Relaxed structures from a DFT study of the reaction O-H* + O-Sn(NMe2)3* → (O)2Sn(NMe2)2* + HNMe2 (later ligand exchange; following O-H* + Sn(NMe2)4 → O-Sn(NMe2)3* + HNMe2; the grafted Sn is bonded to two O of the surface) on amorphous InGaZnO4 with 6.9 OH per nm²

They can include metastable forms and reference structures, such as a clean host or a free molecule. Learned potentials proposed many of the starting structures, and made any amorphous part.

A slab (C4Ga12H24In12N2O55SnZn12), relaxed in r2SCAN+rVV10 with the first 49 atoms held:
122
Lattice="10.829 0 0 0.3179 10.7511 0 0 0 30" pbc="T T F"
H 6.159 1.301 6.038
H 9.985 6.903 6
O 6.706 1.677 6.732
H 1.832 8.44 6.737
O 10.09 6.826 6.95
O 8.868 9.608 7.05
H 6.772 5.285 7.134
O 2.513 8.651 7.381
H 3.297 10.146 7.561
Zn 3.717 7.121 7.902
Zn 6.086 3.032 8.03
O 6.423 4.947 7.963
O 2.601 5.678 8.016
In 7.698 0.346 8.124
Zn 0.766 6.134 8.088
Ga 9.493 8.29 8.071
O 3.888 10.652 8.162
O 5.386 7.717 8.442
O 4.489 2.702 9.114
O 0.259 7.92 9.051
O 1.716 3.176 9.243
Zn 1.709 9.127 9.236
Ga 4.83 9.322 9.173
O 7.258 2.042 9.269
In 2.622 1.39 9.402
H 9.552 5.044 9.396
O 10.501 5.272 9.447
O 8.415 7.617 9.45
O 6.345 10.305 9.376
In 3.377 4.463 9.578
In 6.727 6.307 9.645
O 9.246 10.39 9.787
O 0.994 0.127 9.881
O 3.435 8.628 10.243
In 5.629 1.426 10.6
O 8.09 4.944 10.619
O 4.987 5.459 10.582
Ga 10.218 0.599 10.681
O 9.913 2.411 10.734
Zn 8.079 2.971 10.749
In 10.23 7.105 10.838
In 7.68 9.351 10.783
In 0.573 3.853 10.89
O 3.678 0.929 11.12
O 2.184 5.177 11.183
Zn 4.381 7.154 11.381
O 6.286 7.765 11.385
O 6.467 2.804 11.964
Zn 2.419 8.978 11.968
O 0.551 8.515 11.889
O 6.581 0.072 11.979
O 1.532 2.327 12.096
O 10.394 5.541 12.203
Zn 5.676 4.568 12.289
Ga 8.676 4.986 12.437
O 9.955 0.343 12.526
O 8.747 8.314 12.498
Ga 2.882 1.19 12.872
O 3.326 7.337 12.906
Ga 7.078 7.533 13.063
Ga 10.271 9.342 13.105
O 8.895 3.299 13.184
O 7.163 5.71 13.194
In 2.342 5.434 13.254
O 3.031 10.116 13.33
In 10.749 2.185 13.436
In 6.544 1.259 13.611
O 4.273 4.604 13.662
O 4.447 1.643 13.886
Zn 4.095 8.638 14.178
O 6.017 8.394 14.258
O 0.97 4.063 14.423
O 1.605 1.358 14.484
O 1.319 6.615 14.72
Ga 4.706 3.23 14.771
O 10.735 9.613 14.871
O 6.595 2.958 15.025
Ga 8.394 3.431 14.989
O 7.736 10.729 15.054
H 1.823 7.293 15.219
Zn 1.859 10.314 15.223
O 9.704 2.163 15.446
O 9.08 5.099 15.365
Ga 0.213 5.359 15.592
Zn 9.188 0.354 15.739
O 2.874 8.7 15.736
Ga 6.88 9.214 15.681
In 1.395 2.601 16.132
O 8.171 7.978 16.142
O 3.557 3.2 16.262
Zn 10.206 8.51 16.386
H 3.43 8.852 16.515
Ga 8.596 6.311 16.724
O 5.52 9.508 16.847
H 3.684 3.92 16.889
O 10.474 6.708 16.891
O 1.387 0.695 17.017
O 0.648 4.276 17.122
H 5.458 10.425 17.127
O 9.96 10.165 17.412
H 0.652 0.453 17.598
H 9.871 2.129 18.103
H 9.293 10.127 18.103
O 8.485 5.366 18.251
Sn 10.398 4.997 18.706
H 1.031 8.086 18.866
C 9.707 2.151 19.184
H 8.617 2.165 19.353
H 2.641 6.199 19.356
H 10.211 7.954 19.512
H 10.093 1.209 19.598
C 0.427 7.701 19.704
N 10.393 3.275 19.787
N 0.573 6.275 19.914
C 1.955 5.899 20.166
H 2.037 4.818 20.304
H 0.739 8.236 20.609
H 2.309 6.381 21.085
C 10.12 3.366 21.211
H 9.044 3.426 21.441
H 10.608 4.243 21.639
H 10.513 2.475 21.719

A slab (C4Ga12H24In12N2O55SnZn12), relaxed in r2SCAN+rVV10 with the first 49 atoms held:
122
Lattice="10.829 0 0 0.3179 10.7511 0 0 0 30" pbc="T T F"
H 6.159 1.301 6.038
H 9.985 6.903 6
O 6.706 1.677 6.732
H 1.832 8.44 6.737
O 10.09 6.826 6.95
O 8.868 9.608 7.05
H 6.772 5.285 7.134
O 2.513 8.651 7.381
H 3.297 10.146 7.561
Zn 3.717 7.121 7.902
Zn 6.086 3.032 8.03
O 6.423 4.947 7.963
O 2.601 5.678 8.016
In 7.698 0.346 8.124
Zn 0.766 6.134 8.088
Ga 9.493 8.29 8.071
O 3.888 10.652 8.162
O 5.386 7.717 8.442
O 4.489 2.702 9.114
O 0.259 7.92 9.051
O 1.716 3.176 9.243
Zn 1.709 9.127 9.236
Ga 4.83 9.322 9.173
O 7.258 2.042 9.269
In 2.622 1.39 9.402
H 9.552 5.044 9.396
O 10.501 5.272 9.447
O 8.415 7.617 9.45
O 6.345 10.305 9.376
In 3.377 4.463 9.578
In 6.727 6.307 9.645
O 9.246 10.39 9.787
O 0.994 0.127 9.881
O 3.435 8.628 10.243
In 5.629 1.426 10.6
O 8.09 4.944 10.619
O 4.987 5.459 10.582
Ga 10.218 0.599 10.681
O 9.913 2.411 10.734
Zn 8.079 2.971 10.749
In 10.23 7.105 10.838
In 7.68 9.351 10.783
In 0.573 3.853 10.89
O 3.678 0.929 11.12
O 2.184 5.177 11.183
Zn 4.381 7.154 11.381
O 6.286 7.765 11.385
O 6.467 2.804 11.964
Zn 2.419 8.978 11.968
O 0.55 8.513 11.894
O 6.581 0.072 11.98
O 1.534 2.332 12.096
O 10.396 5.541 12.203
Zn 5.677 4.567 12.288
Ga 8.678 4.988 12.44
O 9.951 0.341 12.524
O 8.746 8.314 12.499
Ga 2.883 1.188 12.871
O 3.325 7.335 12.905
Ga 7.077 7.534 13.062
Ga 10.268 9.342 13.109
O 8.888 3.292 13.172
O 7.162 5.711 13.192
In 2.346 5.43 13.259
O 3.038 10.112 13.328
In 10.741 2.183 13.423
In 6.549 1.26 13.611
O 4.276 4.601 13.663
O 4.449 1.638 13.889
Zn 4.1 8.635 14.174
O 6.021 8.396 14.261
O 0.974 4.068 14.435
O 1.593 1.342 14.468
Ga 4.704 3.227 14.773
O 1.375 6.6 14.771
O 10.731 9.61 14.874
O 6.597 2.96 15.026
Ga 8.397 3.437 14.979
O 7.742 10.734 15.06
Zn 1.857 10.303 15.217
O 9.104 5.109 15.308
H 1.869 7.295 15.256
O 9.707 2.166 15.436
Ga 0.224 5.372 15.612
O 2.891 8.706 15.741
Ga 6.877 9.223 15.684
Zn 9.19 0.363 15.765
In 1.371 2.579 16.111
O 8.153 7.985 16.174
O 3.543 3.191 16.256
Zn 10.204 8.5 16.387
H 3.453 8.874 16.513
Ga 8.592 6.3 16.683
O 5.518 9.541 16.847
H 3.654 3.924 16.871
O 10.44 6.701 16.896
O 1.381 0.688 17.021
O 0.63 4.238 17.133
H 5.442 10.471 17.077
O 9.987 10.161 17.423
H 0.612 0.454 17.561
O 8.323 5.187 18.078
H 9.319 10.113 18.112
Sn 10.118 4.517 18.614
H 7.656 2.823 18.674
H 1.661 6.425 18.705
H 8.19 1.161 18.985
N 9.683 2.627 19.169
C 8.304 2.209 19.301
C 1.209 6.571 19.686
H 0.645 7.517 19.656
H 10.567 0.829 19.792
H 0.786 2.247 19.903
C 10.588 1.901 20.035
N 0.393 5.425 20.044
H 7.936 2.273 20.337
H 2.012 6.685 20.425
H 10.333 1.999 21.103
C 10.568 5.59 21.331
H 9.928 6.484 21.388
H 9.952 4.716 21.562
H 0.497 5.677 22.119

A slab (C4Ga12H24In12N2O55SnZn12), relaxed in r2SCAN+rVV10 with the first 49 atoms held:
122
Lattice="10.829 0 0 0.3179 10.7511 0 0 0 30" pbc="T T F"
H 6.159 1.301 6.038
H 9.985 6.903 6
O 6.706 1.677 6.732
H 1.832 8.44 6.737
O 10.09 6.826 6.95
O 8.868 9.608 7.05
H 6.772 5.285 7.134
O 2.513 8.651 7.381
H 3.297 10.146 7.561
Zn 3.717 7.121 7.902
Zn 6.086 3.032 8.03
O 6.423 4.947 7.963
O 2.601 5.678 8.016
In 7.698 0.346 8.124
Zn 0.766 6.134 8.088
Ga 9.493 8.29 8.071
O 3.888 10.652 8.162
O 5.386 7.717 8.442
O 4.489 2.702 9.114
O 0.259 7.92 9.051
O 1.716 3.176 9.243
Zn 1.709 9.127 9.236
Ga 4.83 9.322 9.173
O 7.258 2.042 9.269
In 2.622 1.39 9.402
H 9.552 5.044 9.396
O 10.501 5.272 9.447
O 8.415 7.617 9.45
O 6.345 10.305 9.376
In 3.377 4.463 9.578
In 6.727 6.307 9.645
O 9.246 10.39 9.787
O 0.994 0.127 9.881
O 3.435 8.628 10.243
In 5.629 1.426 10.6
O 8.09 4.944 10.619
O 4.987 5.459 10.582
Ga 10.218 0.599 10.681
O 9.913 2.411 10.734
Zn 8.079 2.971 10.749
In 10.23 7.105 10.838
In 7.68 9.351 10.783
In 0.573 3.853 10.89
O 3.678 0.929 11.12
O 2.184 5.177 11.183
Zn 4.381 7.154 11.381
O 6.286 7.765 11.385
O 6.467 2.804 11.964
Zn 2.419 8.978 11.968
O 0.554 8.54 11.831
O 6.556 0.063 11.986
O 1.529 2.366 12.216
O 10.41 5.536 12.201
Zn 5.687 4.567 12.286
Ga 8.688 4.994 12.417
O 9.968 0.338 12.523
O 8.755 8.303 12.457
Ga 2.897 1.22 12.88
O 3.334 7.353 12.914
Ga 7.095 7.556 13.052
Ga 10.275 9.322 13.098
O 8.928 3.328 13.183
O 7.196 5.729 13.218
In 2.357 5.429 13.251
O 3.034 10.145 13.307
In 10.736 2.116 13.541
In 6.523 1.254 13.621
O 4.303 4.663 13.674
O 4.423 1.709 13.898
Zn 4.123 8.646 14.18
O 6.039 8.407 14.262
O 0.988 4.049 14.55
O 1.187 6.637 14.552
O 1.542 1.295 14.667
Ga 4.729 3.293 14.808
O 10.804 9.443 14.81
O 6.592 2.95 14.999
Ga 8.366 3.449 14.955
Zn 1.786 10.169 15.002
O 7.434 0.047 15.078
H 1.621 7.342 15.066
O 9.633 2.206 15.476
O 9.058 5.113 15.46
Ga 10.971 5.42 15.529
H 5.738 6.036 15.499
O 2.911 8.732 15.719
Ga 6.92 9.275 15.672
O 8.2 7.99 16.037
Zn 9.079 0.501 16.109
In 1.414 2.655 16.251
O 3.579 3.32 16.285
O 6.158 5.664 16.285
Ga 7.88 6.244 16.369
Zn 10.08 8.702 16.517
H 3.459 8.947 16.488
O 10.711 6.919 16.845
H 3.762 4.07 16.862
O 5.563 9.487 16.863
O 0.528 4.408 17.209
H 5.537 10.375 17.23
O 9.982 10.258 17.521
H 0.526 0.773 17.724
O 1.338 1.315 17.748
H 8.314 3.591 17.913
H 6.741 4.317 18.309
N 8.361 5.679 18.269
Sn 10.529 5.738 18.371
C 7.808 4.331 18.538
H 8.189 7.668 18.981
H 6.698 6.719 19.056
C 7.782 6.678 19.198
H 11.038 8.4 19.436
H 7.953 4.054 19.586
N 0.498 6.398 20.089
H 7.991 6.417 20.241
C 0.245 7.814 20.359
H 10.142 7.986 20.914
H 0.666 4.526 21.038
H 1.073 8.204 20.962
C 0.465 5.57 21.283
H 10.339 5.626 21.827
H 1.251 5.909 21.966
